Relaxed structures from a DFT study of P at the Σ11 (113)[1-10] symmetric tilt grain boundary in fcc Cu

They can include metastable forms and reference structures, such as a clean host or a free molecule. Learned potentials proposed many of the starting structures, and made any amorphous part.

A periodic cell (Cu107P), relaxed in r2SCAN:
108
Lattice="10.727 0 0 0 10.727 0 0 0 10.727" pbc="T T T"
Cu 3.547 0.001 0
P 7.151 0 0
Cu 1.786 1.795 0.001
Cu 5.365 1.786 0.002
Cu 8.937 1.785 -0.001
Cu 3.578 3.573 0
Cu 7.153 3.604 0.001
Cu 10.723 3.572 0.001
Cu 1.787 5.363 0
Cu 5.356 5.363 0.001
Cu 8.945 5.364 -0.001
Cu 7.148 7.123 -0.001
Cu 3.579 7.154 -0.001
Cu 10.723 7.154 0
Cu 1.789 8.932 -0.001
Cu 5.365 8.941 0.001
Cu 0.027 10.725 0
Cu 5.363 0 1.79
Cu 3.576 1.789 1.789
Cu 7.152 1.785 1.789
Cu 10.724 1.786 1.789
Cu 1.785 3.577 1.789
Cu 5.364 3.575 1.788
Cu 8.94 3.576 1.789
Cu 0 5.365 1.787
Cu 3.576 5.362 1.788
Cu 7.151 5.364 1.795
Cu 1.789 7.149 1.789
Cu 5.363 7.152 1.788
Cu 8.938 7.153 1.787
Cu 0 8.938 1.787
Cu 3.577 8.938 1.79
Cu 7.149 8.941 1.789
Cu 1.788 10.726 1.795
Cu 8.938 10.725 1.789
Cu 3.579 0 3.575
Cu 1.786 1.79 3.577
Cu 5.364 1.788 3.575
Cu 8.939 1.787 3.576
Cu 0 3.579 3.577
Cu 3.572 3.579 3.577
Cu 7.152 3.572 3.573
Cu 1.787 5.364 3.575
Cu 5.363 5.364 3.576
Cu 8.939 5.365 3.577
Cu 3.573 7.148 3.578
Cu 0.001 7.15 3.577
Cu 7.152 7.154 3.573
Cu 1.788 8.937 3.577
Cu 5.362 8.937 3.577
Cu 8.938 8.938 3.576
Cu 7.151 10.725 3.606
Cu 10.724 10.726 3.573
Cu 1.787 0 5.364
Cu 5.357 0 5.364
Cu 8.944 -0.001 5.364
Cu 0 1.79 5.363
Cu 3.574 1.79 5.363
Cu 7.153 1.794 5.363
Cu 1.788 3.577 5.364
Cu 5.361 3.577 5.363
Cu 8.94 3.577 5.362
Cu 0 5.364 5.364
Cu 3.575 5.363 5.363
Cu 7.151 5.363 5.364
Cu 1.787 7.149 5.364
Cu 5.362 7.15 5.365
Cu 8.94 7.15 5.364
Cu 0 8.937 5.365
Cu 3.574 8.937 5.364
Cu 7.149 8.932 5.364
Cu 7.15 0.002 7.121
Cu 0.001 3.579 7.149
Cu 3.578 0.001 7.154
Cu 10.723 0 7.152
Cu 1.786 1.79 7.15
Cu 5.364 1.788 7.151
Cu 8.939 1.79 7.15
Cu 3.574 3.576 7.15
Cu 7.15 3.572 7.154
Cu 1.788 5.363 7.152
Cu 5.363 5.362 7.15
Cu 8.939 5.362 7.151
Cu 0.002 7.148 7.15
Cu 3.575 7.148 7.15
Cu 7.15 7.154 7.154
Cu 1.788 8.937 7.15
Cu 5.363 8.94 7.151
Cu 8.938 8.938 7.152
Cu 1.787 0.001 8.932
Cu 5.364 0.002 8.938
Cu 8.939 -0.001 8.937
Cu 3.575 1.789 8.94
Cu 7.152 1.786 8.938
Cu 10.724 1.788 8.937
Cu 1.786 3.577 8.938
Cu 5.364 3.574 8.94
Cu 8.938 3.574 8.939
Cu 3.574 5.362 8.94
Cu 7.15 5.362 8.932
Cu 10.726 5.364 8.939
Cu 1.79 7.15 8.939
Cu 5.362 7.151 8.938
Cu 8.937 7.152 8.939
Cu -0.001 8.937 8.938
Cu 3.577 8.94 8.938
Cu 7.15 8.942 8.938
Cu 8.936 8.94 10.725

A periodic cell (Cu108P), relaxed in r2SCAN:
109
Lattice="10.727 0 0 0 10.727 0 0 0 10.727" pbc="T T T"
P 10.167 1.763 0.001
Cu 8.939 0.05 1.727
Cu 8.931 3.519 1.735
Cu 3.587 1.782 1.786
Cu 1.832 3.608 1.819
Cu 5.332 3.602 1.815
Cu 0.005 5.397 1.819
Cu 3.584 5.38 1.807
Cu 7.153 5.38 1.81
Cu 1.801 7.146 1.811
Cu 5.371 7.147 1.807
Cu 8.937 7.146 1.793
Cu 0.004 8.892 1.823
Cu 3.586 8.913 1.806
Cu 7.156 8.915 1.808
Cu 1.833 10.684 1.821
Cu 5.335 10.692 1.813
Cu 0.132 1.784 2.037
Cu 7.003 1.784 1.983
Cu 1.86 1.783 3.643
Cu 5.303 1.782 3.635
Cu 8.929 1.782 3.613
Cu 0.006 3.607 3.612
Cu 3.584 3.596 3.591
Cu 7.153 3.598 3.592
Cu 8.94 5.348 3.56
Cu 1.793 5.379 3.589
Cu 5.371 5.377 3.586
Cu 3.585 7.148 3.587
Cu 7.165 7.148 3.583
Cu 10.719 7.146 3.589
Cu 1.794 8.915 3.59
Cu 5.374 8.918 3.586
Cu 8.94 8.947 3.56
Cu 0.005 10.685 3.613
Cu 3.587 10.696 3.593
Cu 7.156 10.696 3.59
Cu 0.013 1.783 5.358
Cu 3.583 1.782 5.358
Cu 7.136 1.783 5.359
Cu 1.801 3.601 5.357
Cu 5.37 3.597 5.357
Cu 8.937 3.581 5.358
Cu 3.585 5.378 5.357
Cu 7.164 5.373 5.356
Cu 10.72 5.377 5.357
Cu 1.788 7.147 5.358
Cu 5.378 7.147 5.357
Cu 8.94 7.148 5.358
Cu 3.587 8.916 5.358
Cu 7.165 8.921 5.358
Cu 10.719 8.916 5.359
Cu 1.801 10.692 5.359
Cu 5.373 10.696 5.359
Cu 8.935 10.712 5.359
Cu 1.857 1.783 7.074
Cu 5.302 1.783 7.081
Cu 8.929 1.784 7.106
Cu 0.006 3.609 7.103
Cu 3.584 3.596 7.124
Cu 7.153 3.599 7.123
Cu 1.795 5.378 7.125
Cu 5.372 5.375 7.129
Cu 3.586 7.146 7.128
Cu 7.165 7.146 7.132
Cu 10.719 7.143 7.126
Cu 1.796 8.914 7.126
Cu 5.375 8.917 7.13
Cu 0.005 10.688 7.107
Cu 3.586 10.697 7.123
Cu 7.156 10.696 7.126
Cu 8.94 5.349 7.155
Cu 8.94 8.945 7.157
Cu 0.131 1.79 8.687
Cu 7.004 1.786 8.73
Cu 3.587 1.783 8.931
Cu 1.832 3.608 8.896
Cu 5.332 3.603 8.903
Cu 0.006 5.396 8.898
Cu 3.584 5.379 8.908
Cu 7.153 5.381 8.908
Cu 1.802 7.144 8.903
Cu 5.37 7.146 8.909
Cu 8.937 7.144 8.922
Cu 0.007 8.89 8.891
Cu 3.588 8.913 8.908
Cu 7.155 8.913 8.909
Cu 1.833 10.684 8.894
Cu 5.336 10.693 8.902
Cu 8.937 0.046 8.985
Cu 8.932 3.526 8.979
Cu 1.815 1.778 10.722
Cu 5.424 1.786 10.72
Cu 8.105 1.793 10.718
Cu 3.586 3.572 10.723
Cu 0.126 3.81 10.72
Cu 6.999 3.777 10.722
Cu 1.856 5.427 10.721
Cu 5.301 5.424 10.721
Cu 8.93 5.397 10.723
Cu 0.014 7.147 10.72
Cu 3.583 7.145 10.722
Cu 7.136 7.145 10.722
Cu 1.865 8.858 10.72
Cu 5.304 8.871 10.721
Cu 8.926 8.892 10.721
Cu 0.139 10.457 10.718
Cu 7.005 10.525 10.721
Cu 3.588 10.719 10.721

A periodic cell (Cu175P), relaxed in r2SCAN with the first 24 atoms held:
176
Lattice="5.0567 -8.3857 0 5.0567 8.3857 0 0 0 24.0057" pbc="T T T"
Cu 5.689 -6.271 0
Cu 1.896 -2.078 0
Cu 4.424 -2.078 0
Cu 6.953 -2.078 0
Cu 3.16 2.115 0
Cu 5.689 2.115 0
Cu 8.217 2.115 0
Cu 4.424 6.308 0
Cu 3.16 -3.997 1.195
Cu 5.689 -3.997 1.195
Cu 1.896 0.196 1.195
Cu 4.425 0.196 1.195
Cu 6.953 0.196 1.195
Cu 9.481 0.196 1.195
Cu 3.16 4.389 1.195
Cu 5.689 4.389 1.195
Cu 3.16 -3.997 22.811
Cu 5.689 -3.997 22.811
Cu 1.896 0.196 22.811
Cu 4.425 0.196 22.811
Cu 6.953 0.196 22.811
Cu 9.481 0.196 22.811
Cu 3.16 4.389 22.811
Cu 5.689 4.389 22.811
Cu 4.427 -5.914 2.203
Cu 3.163 -1.722 2.202
Cu 5.691 -1.72 2.203
Cu 8.22 -1.721 2.204
Cu 1.899 2.471 2.204
Cu 4.428 2.471 2.203
Cu 6.956 2.472 2.205
Cu 5.69 6.664 2.203
Cu 4.428 -3.625 3.325
Cu 6.958 -3.623 3.326
Cu 0.636 0.57 3.327
Cu 3.166 0.569 3.326
Cu 5.694 0.571 3.327
Cu 8.222 0.57 3.328
Cu 4.431 4.761 3.325
Cu 6.958 4.761 3.326
Cu 5.697 -5.534 4.375
Cu 1.905 -1.342 4.371
Cu 4.432 -1.342 4.372
Cu 6.962 -1.341 4.374
Cu 3.168 2.851 4.373
Cu 5.695 2.852 4.377
Cu 8.227 2.852 4.378
Cu 4.435 7.044 4.372
Cu 3.172 -3.241 5.472
Cu 5.697 -3.243 5.466
Cu 1.908 0.95 5.47
Cu 4.433 0.953 5.47
Cu 6.964 0.954 5.471
Cu 9.495 0.953 5.472
Cu 3.176 5.142 5.465
Cu 5.702 5.145 5.471
Cu 6.966 -5.151 6.534
Cu 4.441 -5.149 6.54
Cu 0.648 -0.955 6.53
Cu 3.174 -0.957 6.53
Cu 5.7 -0.952 6.524
Cu 8.235 -0.951 6.525
Cu 4.433 3.235 6.538
Cu 6.965 3.241 6.531
Cu 5.703 -7.054 7.634
Cu 1.911 -2.852 7.63
Cu 4.442 -2.859 7.628
Cu 6.97 -2.845 7.597
Cu 3.177 1.328 7.632
Cu 5.706 1.332 7.625
Cu 8.23 1.336 7.626
Cu 4.44 5.525 7.626
Cu 3.173 -4.768 8.681
Cu 5.697 -4.77 8.685
Cu 1.914 -0.572 8.682
Cu 4.446 -0.591 8.676
Cu 6.969 -0.582 8.676
Cu 9.494 -0.589 8.678
Cu 3.181 3.612 8.682
Cu 5.706 3.615 8.678
Cu 4.42 -6.691 9.795
Cu 3.177 -2.484 9.806
Cu 5.705 -2.485 9.807
Cu 8.236 -2.488 9.805
Cu 1.913 1.73 9.814
Cu 4.463 1.687 9.793
Cu 6.97 1.711 9.798
Cu 5.705 5.899 9.805
P 6.965 -4.39 10.742
Cu 4.444 -4.404 10.823
Cu 0.654 -0.205 10.807
Cu 3.174 -0.206 10.808
Cu 5.71 -0.212 10.811
Cu 8.231 -0.214 10.811
Cu 4.434 3.977 10.819
Cu 6.968 3.985 10.817
Cu 5.692 -6.34 12.011
Cu 1.922 -2.13 12.01
Cu 4.428 -2.1 12.023
Cu 6.976 -2.109 12.003
Cu 3.201 2.04 12.012
Cu 5.716 2.063 12.006
Cu 8.235 2.064 12.006
Cu 4.47 6.276 12.018
Cu 6.977 -4.401 13.087
Cu 4.42 -4.397 13.218
Cu 0.664 -0.198 13.204
Cu 3.179 -0.197 13.204
Cu 5.718 -0.21 13.202
Cu 8.242 -0.211 13.202
Cu 4.479 3.986 13.213
Cu 6.978 3.985 13.208
Cu 4.447 -6.674 14.21
Cu 3.179 -2.474 14.219
Cu 5.716 -2.488 14.206
Cu 8.236 -2.489 14.203
Cu 1.919 1.722 14.206
Cu 4.451 1.71 14.208
Cu 6.978 1.707 14.214
Cu 5.713 5.911 14.217
Cu 3.178 -4.771 15.344
Cu 5.722 -4.767 15.302
Cu 1.917 -0.573 15.338
Cu 4.448 -0.578 15.334
Cu 6.974 -0.58 15.337
Cu 9.501 -0.576 15.334
Cu 3.172 3.619 15.3
Cu 5.714 3.615 15.343
Cu 5.707 -7.048 16.378
Cu 1.914 -2.858 16.385
Cu 4.447 -2.861 16.378
Cu 6.972 -2.86 16.381
Cu 3.178 1.338 16.377
Cu 5.705 1.334 16.38
Cu 8.237 1.334 16.381
Cu 4.439 5.526 16.378
Cu 4.446 -5.149 17.47
Cu 6.969 -5.148 17.468
Cu 0.646 -0.957 17.479
Cu 3.176 -0.958 17.479
Cu 5.704 -0.96 17.478
Cu 8.233 -0.959 17.479
Cu 4.434 3.238 17.469
Cu 6.968 3.233 17.485
Cu 3.174 -3.244 18.536
Cu 5.701 -3.243 18.536
Cu 6.964 0.948 18.534
Cu 1.907 0.951 18.533
Cu 4.435 0.95 18.534
Cu 9.493 0.95 18.534
Cu 3.172 5.143 18.537
Cu 5.699 5.142 18.535
Cu 5.697 -5.535 19.63
Cu 1.904 -1.343 19.633
Cu 4.433 -1.343 19.634
Cu 6.962 -1.343 19.634
Cu 3.168 2.851 19.63
Cu 5.693 2.85 19.632
Cu 8.228 2.85 19.632
Cu 4.433 7.043 19.634
Cu 4.43 -3.625 20.68
Cu 6.958 -3.626 20.679
Cu 0.636 0.569 20.679
Cu 3.165 0.568 20.679
Cu 5.693 0.568 20.68
Cu 8.221 0.568 20.68
Cu 4.43 4.762 20.681
Cu 6.958 4.762 20.679
Cu 4.427 -5.914 21.803
Cu 3.163 -1.721 21.803
Cu 5.691 -1.722 21.803
Cu 8.219 -1.722 21.803
Cu 1.897 2.471 21.802
Cu 4.425 2.471 21.804
Cu 6.954 2.472 21.8
Cu 5.692 6.664 21.803

A periodic cell (Cu175P), relaxed in r2SCAN with the first 24 atoms held:
176
Lattice="5.0567 -8.3857 0 5.0567 8.3857 0 0 0 24.0057" pbc="T T T"
Cu 5.689 -6.271 0
Cu 1.896 -2.078 0
Cu 4.424 -2.078 0
Cu 6.953 -2.078 0
Cu 3.16 2.115 0
Cu 5.689 2.115 0
Cu 8.217 2.115 0
Cu 4.424 6.308 0
Cu 3.16 -3.997 1.195
Cu 5.689 -3.997 1.195
Cu 1.896 0.196 1.195
Cu 4.425 0.196 1.195
Cu 6.953 0.196 1.195
Cu 9.481 0.196 1.195
Cu 3.16 4.389 1.195
Cu 5.689 4.389 1.195
Cu 3.16 -3.997 22.811
Cu 5.689 -3.997 22.811
Cu 1.896 0.196 22.811
Cu 4.425 0.196 22.811
Cu 6.953 0.196 22.811
Cu 9.481 0.196 22.811
Cu 3.16 4.389 22.811
Cu 5.689 4.389 22.811
Cu 4.426 -5.914 2.202
Cu 3.163 -1.722 2.201
Cu 5.692 -1.72 2.203
Cu 8.22 -1.722 2.202
Cu 1.898 2.471 2.203
Cu 4.427 2.471 2.201
Cu 6.954 2.471 2.2
Cu 5.691 6.665 2.204
Cu 4.428 -3.622 3.326
Cu 6.957 -3.623 3.327
Cu 0.636 0.569 3.326
Cu 3.166 0.569 3.326
Cu 5.694 0.57 3.328
Cu 8.221 0.569 3.326
Cu 4.428 4.761 3.326
Cu 6.956 4.762 3.324
Cu 5.696 -5.534 4.37
Cu 1.905 -1.341 4.372
Cu 4.432 -1.341 4.372
Cu 6.962 -1.341 4.373
Cu 3.169 2.85 4.37
Cu 5.696 2.851 4.372
Cu 8.223 2.85 4.369
Cu 4.432 7.045 4.374
Cu 3.169 -3.242 5.469
Cu 5.699 -3.242 5.471
Cu 1.905 0.951 5.469
Cu 4.433 0.952 5.474
Cu 6.964 0.952 5.474
Cu 9.492 0.952 5.47
Cu 3.173 5.143 5.47
Cu 5.699 5.144 5.469
Cu 4.436 -5.151 6.523
Cu 6.969 -5.15 6.522
Cu 0.646 -0.957 6.529
Cu 3.171 -0.956 6.527
Cu 5.702 -0.955 6.524
Cu 8.233 -0.955 6.529
Cu 4.439 3.238 6.528
Cu 6.967 3.238 6.529
Cu 5.704 -7.052 7.628
Cu 1.911 -2.857 7.628
Cu 4.438 -2.855 7.619
Cu 6.973 -2.853 7.621
Cu 3.171 1.333 7.63
Cu 5.702 1.341 7.631
Cu 8.234 1.336 7.631
Cu 4.443 5.53 7.628
Cu 3.179 -4.772 8.674
Cu 5.709 -4.759 8.654
Cu 1.915 -0.58 8.68
Cu 4.445 -0.579 8.668
Cu 6.966 -0.575 8.669
Cu 9.495 -0.577 8.681
Cu 3.179 3.613 8.671
Cu 5.707 3.622 8.677
Cu 4.439 -6.673 9.793
Cu 3.183 -2.492 9.796
Cu 5.708 -2.48 9.794
Cu 8.234 -2.49 9.797
Cu 1.916 1.71 9.792
Cu 4.439 1.71 9.8
Cu 6.971 1.713 9.802
Cu 5.709 5.916 9.807
Cu 4.443 -4.394 10.804
Cu 6.975 -4.398 10.803
Cu 0.647 -0.187 10.812
Cu 3.197 -0.23 10.802
Cu 5.705 -0.207 10.807
Cu 8.212 -0.222 10.804
Cu 4.447 3.986 10.808
Cu 6.97 3.988 10.81
P 5.701 -6.267 12.007
Cu 1.919 -2.117 12.005
Cu 4.452 -2.132 12.004
Cu 6.971 -2.134 12.003
Cu 3.172 2.059 12.004
Cu 5.711 2.068 12.004
Cu 8.247 2.062 12.003
Cu 4.448 6.267 12.004
Cu 4.441 -4.394 13.203
Cu 6.975 -4.397 13.202
Cu 0.658 -0.187 13.196
Cu 3.207 -0.227 13.204
Cu 5.715 -0.207 13.199
Cu 8.222 -0.225 13.205
Cu 4.445 3.986 13.197
Cu 6.968 3.99 13.199
Cu 4.444 -6.673 14.216
Cu 3.184 -2.492 14.212
Cu 5.71 -2.479 14.213
Cu 8.236 -2.49 14.211
Cu 1.922 1.712 14.215
Cu 4.444 1.711 14.206
Cu 6.976 1.712 14.207
Cu 5.709 5.916 14.201
Cu 3.18 -4.772 15.335
Cu 1.921 -0.579 15.326
Cu 4.45 -0.576 15.338
Cu 6.971 -0.575 15.338
Cu 9.501 -0.576 15.329
Cu 3.179 3.615 15.334
Cu 5.707 3.623 15.33
Cu 5.709 -4.758 15.352
Cu 5.708 -7.052 16.378
Cu 1.912 -2.856 16.379
Cu 4.439 -2.854 16.386
Cu 6.974 -2.852 16.386
Cu 3.176 1.336 16.377
Cu 5.706 1.341 16.375
Cu 8.238 1.335 16.377
Cu 4.444 5.531 16.38
Cu 4.438 -5.15 17.484
Cu 6.971 -5.149 17.485
Cu 0.647 -0.957 17.479
Cu 3.174 -0.955 17.479
Cu 5.704 -0.954 17.483
Cu 8.234 -0.955 17.481
Cu 4.44 3.238 17.478
Cu 6.968 3.239 17.479
Cu 3.171 -3.242 18.536
Cu 5.701 -3.241 18.535
Cu 1.907 0.953 18.537
Cu 4.435 0.953 18.532
Cu 6.965 0.953 18.531
Cu 9.493 0.952 18.536
Cu 3.174 5.144 18.537
Cu 5.701 5.145 18.537
Cu 5.698 -5.534 19.636
Cu 1.905 -1.341 19.634
Cu 4.431 -1.341 19.636
Cu 6.961 -1.341 19.636
Cu 3.171 2.851 19.637
Cu 5.698 2.852 19.634
Cu 8.225 2.851 19.636
Cu 4.431 7.044 19.634
Cu 4.43 -3.624 20.68
Cu 6.958 -3.624 20.679
Cu 0.636 0.568 20.68
Cu 3.166 0.57 20.681
Cu 5.694 0.571 20.678
Cu 8.221 0.57 20.68
Cu 4.43 4.762 20.681
Cu 6.958 4.762 20.68
Cu 4.427 -5.914 21.804
Cu 3.161 -1.722 21.805
Cu 5.691 -1.722 21.804
Cu 8.219 -1.721 21.805
Cu 1.898 2.471 21.803
Cu 4.427 2.472 21.805
Cu 6.955 2.472 21.804
Cu 5.69 6.664 21.802

A periodic cell (Cu175P), relaxed in r2SCAN with the first 24 atoms held:
176
Lattice="5.0567 -8.3857 0 5.0567 8.3857 0 0 0 24.0057" pbc="T T T"
Cu 5.689 -6.271 0
Cu 1.896 -2.078 0
Cu 4.424 -2.078 0
Cu 6.953 -2.078 0
Cu 3.16 2.115 0
Cu 5.689 2.115 0
Cu 8.217 2.115 0
Cu 4.424 6.308 0
Cu 3.16 -3.997 1.195
Cu 5.689 -3.997 1.195
Cu 1.896 0.196 1.195
Cu 4.425 0.196 1.195
Cu 6.953 0.196 1.195
Cu 9.481 0.196 1.195
Cu 3.16 4.389 1.195
Cu 5.689 4.389 1.195
Cu 3.16 -3.997 22.811
Cu 5.689 -3.997 22.811
Cu 1.896 0.196 22.811
Cu 4.425 0.196 22.811
Cu 6.953 0.196 22.811
Cu 9.481 0.196 22.811
Cu 3.16 4.389 22.811
Cu 5.689 4.389 22.811
Cu 4.426 -5.915 2.2
Cu 3.164 -1.721 2.202
Cu 5.691 -1.72 2.202
Cu 8.22 -1.721 2.203
Cu 1.899 2.472 2.202
Cu 4.429 2.471 2.2
Cu 6.955 2.471 2.203
Cu 5.691 6.665 2.203
Cu 4.429 -3.622 3.325
Cu 6.958 -3.622 3.326
Cu 0.637 0.571 3.328
Cu 3.164 0.571 3.326
Cu 5.693 0.571 3.329
Cu 8.222 0.571 3.33
Cu 4.431 4.763 3.325
Cu 6.958 4.762 3.325
Cu 5.695 -5.534 4.367
Cu 1.906 -1.342 4.37
Cu 4.431 -1.339 4.37
Cu 6.961 -1.34 4.368
Cu 3.172 2.852 4.366
Cu 5.697 2.853 4.372
Cu 8.227 2.853 4.373
Cu 4.435 7.047 4.372
Cu 3.172 -3.241 5.47
Cu 5.698 -3.237 5.466
Cu 1.906 0.951 5.475
Cu 4.43 0.95 5.476
Cu 6.962 0.956 5.473
Cu 9.494 0.953 5.477
Cu 3.175 5.15 5.467
Cu 5.701 5.146 5.47
Cu 4.441 -5.15 6.53
Cu 6.968 -5.138 6.504
Cu 0.642 -0.956 6.531
Cu 3.174 -0.96 6.53
Cu 5.705 -0.957 6.524
Cu 8.225 -0.954 6.524
Cu 4.436 3.234 6.528
Cu 6.966 3.241 6.527
Cu 5.702 -7.048 7.635
Cu 1.912 -2.858 7.629
Cu 4.443 -2.868 7.627
Cu 6.967 -2.858 7.628
Cu 3.172 1.333 7.631
Cu 5.699 1.336 7.628
Cu 8.23 1.339 7.631
Cu 4.435 5.521 7.628
Cu 3.176 -4.769 8.676
Cu 5.703 -4.767 8.676
Cu 1.909 -0.581 8.666
Cu 4.458 -0.6 8.666
Cu 6.966 -0.575 8.674
Cu 9.474 -0.591 8.668
Cu 3.177 3.615 8.673
Cu 5.703 3.614 8.676
Cu 4.436 -6.665 9.803
Cu 3.173 -2.471 9.796
Cu 5.71 -2.488 9.805
Cu 8.228 -2.489 9.805
P 1.905 1.699 9.838
Cu 4.439 1.717 9.801
Cu 6.967 1.713 9.8
Cu 5.708 5.914 9.796
Cu 4.415 -4.37 10.821
Cu 6.969 -4.426 10.806
Cu 0.64 -0.197 10.804
Cu 3.171 -0.198 10.803
Cu 5.701 -0.205 10.808
Cu 8.227 -0.205 10.808
Cu 4.466 4.007 10.817
Cu 6.969 3.988 10.806
Cu 5.699 -6.308 12.019
Cu 1.919 -2.121 12.002
Cu 4.442 -2.108 12.005
Cu 6.973 -2.137 12.001
Cu 3.191 2.077 12.016
Cu 5.711 2.066 12.002
Cu 8.237 2.069 12.006
Cu 4.451 6.273 12.005
Cu 4.451 -4.392 13.202
Cu 6.976 -4.395 13.205
Cu 0.659 -0.207 13.204
Cu 3.188 -0.206 13.203
Cu 5.721 -0.206 13.197
Cu 8.243 -0.205 13.197
Cu 4.445 3.99 13.199
Cu 6.976 3.991 13.197
Cu 4.45 -6.671 14.206
Cu 3.182 -2.482 14.209
Cu 5.71 -2.478 14.211
Cu 8.241 -2.477 14.211
Cu 1.922 1.713 14.213
Cu 4.448 1.712 14.205
Cu 6.976 1.715 14.207
Cu 5.711 5.904 14.21
Cu 3.181 -4.77 15.332
Cu 5.709 -4.769 15.336
Cu 1.918 -0.579 15.334
Cu 4.449 -0.576 15.333
Cu 6.975 -0.574 15.332
Cu 9.501 -0.575 15.334
Cu 3.183 3.618 15.336
Cu 5.709 3.616 15.331
Cu 5.708 -7.051 16.381
Cu 1.914 -2.859 16.379
Cu 4.44 -2.859 16.38
Cu 6.971 -2.857 16.376
Cu 3.179 1.335 16.38
Cu 5.705 1.336 16.376
Cu 8.236 1.335 16.376
Cu 4.445 5.529 16.381
Cu 4.439 -5.151 17.479
Cu 6.968 -5.15 17.478
Cu 0.646 -0.957 17.478
Cu 3.176 -0.958 17.478
Cu 5.704 -0.958 17.478
Cu 8.231 -0.958 17.478
Cu 4.441 3.237 17.479
Cu 6.968 3.235 17.477
Cu 3.171 -3.243 18.535
Cu 5.7 -3.243 18.533
Cu 9.491 0.95 18.534
Cu 1.907 0.95 18.535
Cu 4.436 0.951 18.535
Cu 6.964 0.951 18.531
Cu 3.171 5.143 18.534
Cu 5.701 5.143 18.536
Cu 5.697 -5.536 19.634
Cu 1.904 -1.343 19.633
Cu 4.433 -1.342 19.634
Cu 6.96 -1.343 19.635
Cu 3.17 2.85 19.634
Cu 5.698 2.851 19.635
Cu 8.226 2.85 19.634
Cu 4.432 7.043 19.634
Cu 4.43 -3.624 20.679
Cu 6.957 -3.625 20.679
Cu 0.636 0.568 20.68
Cu 3.165 0.569 20.68
Cu 5.694 0.57 20.679
Cu 8.22 0.569 20.678
Cu 4.429 4.762 20.679
Cu 6.958 4.761 20.681
Cu 4.427 -5.914 21.803
Cu 3.161 -1.721 21.803
Cu 5.689 -1.721 21.803
Cu 8.218 -1.722 21.803
Cu 1.898 2.472 21.803
Cu 4.427 2.471 21.804
Cu 6.955 2.471 21.803
Cu 5.69 6.664 21.802
